Relaxed structures from a DFT study of interstitial F in amorphous Ga-Zn oxide (Ga:Zn = 5:1)

They can include metastable forms and reference structures, such as a clean host or a free molecule. Learned potentials proposed many of the starting structures, and made any amorphous part.

A periodic cell (FGa60O102Zn12, charge -1), relaxed in r2SCAN:
175
Lattice="12.8299 0 0 0 12.8299 0 0 0 12.8299" pbc="T T T"
Ga 1.139 7.558 0
O 10.022 12.307 0.002
Ga 5.509 3.651 0.143
O 9.519 8.514 0.08
O 10.104 4.642 0.156
O 12.145 6.594 0.327
O 0.134 3.997 0.432
Ga 5.548 6.92 0.414
O 3.118 3.265 0.608
Ga 11.208 8.182 0.569
O 3.874 0.667 0.706
O 0.043 11.608 0.687
Ga 0.265 2.19 0.774
O 4.82 5.236 0.838
O 11.418 1.488 0.902
Ga 8.581 4.044 0.985
O 4.206 8.009 0.969
Ga 7.189 1.257 1.129
Ga 3.791 11.766 1.08
Ga 2.994 5.046 1.169
O 5.538 11.072 1.185
Ga 8.813 11.365 1.238
O 8.833 2.219 1.323
Ga 11.65 5.022 1.302
O 5.901 2.511 1.516
Ga 8.404 8.249 1.482
O 2.778 10.315 1.523
Ga 11.482 12.516 1.453
O 6.881 7.18 1.624
Ga 3.171 1.853 1.821
Zn 0.817 9.981 1.781
O 1.513 7.967 1.905
O 1.368 1.488 2.121
O 7.579 12.582 2.09
O 7.969 9.918 2.176
O 11.324 8.712 2.361
O 10.295 11.411 2.41
O 7.939 4.475 2.606
O 9.165 6.914 2.57
Zn 3.488 8.741 2.599
Zn 10.285 2.137 2.681
O 11.098 3.862 2.717
O 2.27 5.195 2.842
Ga 6.534 10.989 2.829
O 12.161 6.08 2.978
Ga 1.107 6.654 3.132
Zn 6.356 3.431 3.233
Ga 7.408 6.162 3.174
O 11.928 0.488 3.265
O 3.719 2.468 3.438
Ga 10.676 7.385 3.485
O 12.815 10.473 3.501
O 4.482 12.386 3.512
Ga 10.968 10.223 3.665
O 5.354 9.783 3.752
Ga 0.792 0.976 3.856
O 5.915 5.129 3.96
O 9.432 1.123 4.205
O 6.396 1.765 4.21
Zn 2.332 3.744 4.187
O 2.756 9.762 4.237
Ga 11.466 4.723 4.339
Ga 4.645 1.168 4.376
O 4.202 7.359 4.443
O 0.824 2.654 4.533
O 7.189 11.648 4.541
Ga 7.737 0.584 4.571
O 7.281 7.37 4.605
O 10.056 8.87 4.584
Ga 4.158 10.969 4.626
Ga 10.942 0.3 4.84
Ga 1.194 10.74 4.786
O 1.758 12.495 4.777
O 1.333 7.144 4.859
O 10.535 6.24 4.968
Ga 4.676 5.705 5.127
Ga 5.737 8.453 5.053
O 10.874 11.372 5.351
O 10.688 3.477 5.508
Ga 2.7 8.28 5.539
O 0.104 4.785 5.622
Ga 8.571 8.372 5.571
O 3.494 4.382 5.671
O 12.223 0.978 5.945
O 3.977 1.411 6.1
Ga 12.566 2.909 6.085
O 7.078 9.345 6.073
O 1.274 9.65 6.252
Ga 7.241 11.289 6.414
O 4.115 11.455 6.386
O 7.453 0.394 6.488
O 4.4 8.835 6.451
Zn 2.65 0.029 6.617
Ga 1.097 5.996 6.591
Ga 10.892 6.721 6.678
Ga 4.213 3.08 6.771
O 5.366 6.088 6.914
O 6.118 3.255 6.985
O 2.568 7.079 7.02
O 9.452 7.785 7.097
F 1.301 2.081 7.179
O 12.579 7.245 7.247
O 8.834 10.66 7.205
Ga 10.547 11.243 7.196
Ga 10.051 3.807 7.268
O 8.394 5.251 7.483
Ga 7.274 1.858 7.555
Ga 6.652 4.957 7.642
Ga 0.213 8.988 7.556
Ga 12.627 0.716 7.815
O 11.658 2.817 7.791
Ga 4.625 10.22 7.827
O 1.203 12.232 7.798
O 8.935 2.473 7.948
Ga 4.2 7.223 7.908
O 10.782 5.425 7.999
O 11.497 9.876 8.051
O 6.389 10.799 8.085
O 1.141 4.855 8.177
O 10.965 12.738 8.156
Ga 7.817 9.576 8.437
O 3.859 3.392 8.572
Ga 9.069 6.606 8.739
O 7.505 7.798 8.971
O 4.627 8.662 8.98
O 1.289 9.19 9.028
Ga 1.697 10.968 9.053
O 3.533 11.229 9.085
Zn 9.989 1.307 9.206
O 6.388 1.595 9.228
Zn 0.029 3.385 9.178
Ga 2.645 4.73 9.196
O 3.542 6.288 9.44
Zn 12.095 6.256 9.424
O 0.098 1.425 9.542
O 6.342 4.604 9.49
O 10.587 7.506 9.607
Ga 5.335 3.067 9.666
Ga 10.631 9.293 9.651
O 8.934 9.984 9.854
Zn 2.233 7.686 10.026
O 8.806 12.767 10.105
O 8.986 5.403 10.344
Zn 5.988 8.105 10.258
O 3.069 0.911 10.494
Ga 7.143 0.52 10.579
O 11.993 4.522 10.581
O 0.713 6.605 10.647
Ga 4.027 12.155 10.617
Ga 1.192 0.601 10.68
O 1.973 3.84 10.709
O 0.98 11.591 10.688
O 9.995 2.454 10.843
O 5.843 12.089 10.916
Ga 7.278 5.297 10.969
O 11.12 10.546 10.952
Ga 10.256 4.234 11.135
Ga 9.369 11.333 11.172
O 4.748 3 11.397
O 6.227 6.663 11.543
Ga 2.92 2.476 11.69
Ga 0.723 4.987 11.672
O 2.313 8.553 11.741
O 5.488 9.232 11.769
Ga 12.677 10.74 11.911
O 3.606 11.162 12.086
O 7.471 1.268 12.175
O 1.275 1.607 12.192
Ga 6.2 10.819 12.283
Zn 9.669 1.407 12.409
O 8 10.913 12.395
O 7.248 4.213 12.474
Ga 3.725 9.323 12.534
O 12.734 9.076 12.735
O 2.011 5.897 12.759

A periodic cell (FGa60O102Zn12, charge -1), relaxed in HSE06:
175
Lattice="12.8299 0 0 0 12.8299 0 0 0 12.8299" pbc="T T T"
Ga 1.139 7.554 0.015
O 10.016 12.304 0.002
Ga 5.504 3.649 0.144
O 9.522 8.496 0.098
O 10.101 4.642 0.159
O 12.146 6.597 0.337
O 0.123 3.991 0.423
Ga 5.549 6.909 0.424
O 3.117 3.253 0.605
Ga 11.212 8.182 0.58
O 3.862 0.652 0.719
O 0.025 11.612 0.674
Ga 0.257 2.186 0.765
O 4.803 5.234 0.826
O 11.416 1.482 0.906
Ga 8.576 4.05 0.984
O 4.231 8.036 0.953
Ga 7.194 1.264 1.13
Ga 3.789 11.752 1.069
Ga 2.981 5.03 1.163
O 5.535 11.07 1.183
Ga 8.808 11.366 1.237
O 8.832 2.229 1.325
Ga 11.651 5.021 1.302
Ga 11.472 12.513 1.45
O 5.911 2.518 1.514
Ga 8.401 8.251 1.493
O 2.755 10.334 1.535
O 6.885 7.171 1.625
Ga 3.156 1.841 1.818
Zn 0.806 9.995 1.774
O 1.522 7.953 1.909
O 1.354 1.491 2.114
O 7.573 12.579 2.072
O 7.96 9.922 2.169
O 11.324 8.708 2.368
O 10.293 11.404 2.404
O 7.947 4.487 2.604
O 9.157 6.928 2.59
Zn 3.458 8.754 2.571
Zn 10.284 2.146 2.684
O 11.105 3.87 2.722
O 2.261 5.18 2.832
Ga 6.533 11 2.833
O 12.162 6.082 2.975
Ga 1.108 6.641 3.133
Zn 6.376 3.434 3.236
Ga 7.408 6.166 3.182
O 11.925 0.483 3.264
O 3.708 2.444 3.432
Ga 10.675 7.387 3.489
O 12.812 10.468 3.504
O 4.495 12.383 3.535
Ga 10.966 10.223 3.665
Ga 0.787 0.971 3.848
O 5.366 9.793 3.763
O 5.928 5.13 3.968
O 9.434 1.124 4.212
O 6.399 1.771 4.218
Zn 2.341 3.735 4.191
O 2.766 9.757 4.24
Ga 11.478 4.73 4.342
Ga 4.651 1.169 4.377
O 0.83 2.64 4.534
O 4.215 7.351 4.456
O 7.195 11.669 4.543
Ga 7.74 0.6 4.595
O 7.276 7.372 4.614
O 10.051 8.874 4.58
Ga 4.164 10.963 4.633
Ga 10.944 0.298 4.837
Ga 1.201 10.729 4.775
O 1.746 12.487 4.769
O 1.348 7.133 4.853
O 10.559 6.247 4.971
Ga 4.694 5.704 5.136
Ga 5.74 8.46 5.053
O 10.866 11.376 5.35
O 10.698 3.487 5.51
Ga 2.71 8.269 5.529
O 0.123 4.776 5.61
Ga 8.57 8.373 5.564
O 3.524 4.368 5.664
O 12.215 0.977 5.947
O 3.988 1.413 6.1
Ga 12.57 2.903 6.077
O 7.089 9.356 6.061
O 1.265 9.639 6.235
O 4.404 8.835 6.446
Ga 7.25 11.292 6.408
O 4.104 11.443 6.391
O 7.454 0.403 6.499
Zn 2.65 0.024 6.605
Ga 1.09 6 6.589
Ga 10.886 6.725 6.684
Ga 4.225 3.076 6.777
O 5.364 6.082 6.927
O 6.125 3.257 7.006
O 2.569 7.076 7.009
O 9.446 7.783 7.087
F 1.302 2.073 7.174
O 12.575 7.248 7.236
O 8.837 10.672 7.207
Ga 10.551 11.244 7.192
Ga 10.07 3.801 7.268
O 8.384 5.264 7.506
Ga 0.214 8.988 7.545
Ga 7.282 1.864 7.567
Ga 6.649 4.96 7.66
Ga 12.631 0.712 7.812
O 11.67 2.816 7.782
Ga 4.627 10.216 7.824
O 1.204 12.229 7.801
O 8.943 2.478 7.945
Ga 4.192 7.222 7.903
O 10.779 5.421 7.99
O 11.498 9.875 8.045
O 6.39 10.797 8.07
O 1.148 4.852 8.17
O 10.971 12.735 8.153
Ga 7.821 9.589 8.431
O 3.868 3.397 8.574
Ga 9.056 6.614 8.74
O 7.516 7.819 8.973
O 4.636 8.655 8.964
O 1.288 9.197 9.013
Ga 1.699 10.971 9.054
O 3.535 11.221 9.093
Zn 9.987 1.304 9.208
O 6.4 1.608 9.24
Zn 0.031 3.383 9.173
Ga 2.645 4.729 9.192
O 3.524 6.292 9.43
Zn 12.071 6.25 9.437
O 0.108 1.42 9.534
O 6.34 4.608 9.506
O 10.575 7.513 9.588
Ga 10.626 9.298 9.639
Ga 5.337 3.072 9.673
O 8.94 9.998 9.843
Zn 2.207 7.68 10.025
O 8.803 12.771 10.121
Zn 5.995 8.104 10.253
O 8.984 5.409 10.356
O 3.065 0.902 10.507
Ga 7.143 0.525 10.589
O 11.986 4.517 10.579
O 0.698 6.597 10.648
Ga 4.027 12.148 10.621
Ga 1.19 0.598 10.679
O 1.975 3.845 10.708
O 0.972 11.591 10.685
O 9.999 2.458 10.848
O 5.838 12.105 10.932
Ga 7.278 5.304 10.979
O 11.117 10.533 10.953
Ga 10.252 4.234 11.14
Ga 9.369 11.331 11.173
O 4.744 2.999 11.4
O 6.23 6.67 11.553
Ga 2.914 2.478 11.686
Ga 0.717 4.985 11.667
O 2.315 8.533 11.748
O 5.492 9.256 11.737
Ga 12.671 10.736 11.907
O 3.599 11.148 12.083
O 7.473 1.272 12.18
O 1.269 1.61 12.184
Ga 6.205 10.825 12.287
Zn 9.665 1.407 12.411
O 8.003 10.909 12.393
O 7.24 4.221 12.481
Ga 3.742 9.311 12.495
O 12.738 9.079 12.746
O 1.996 5.888 12.764
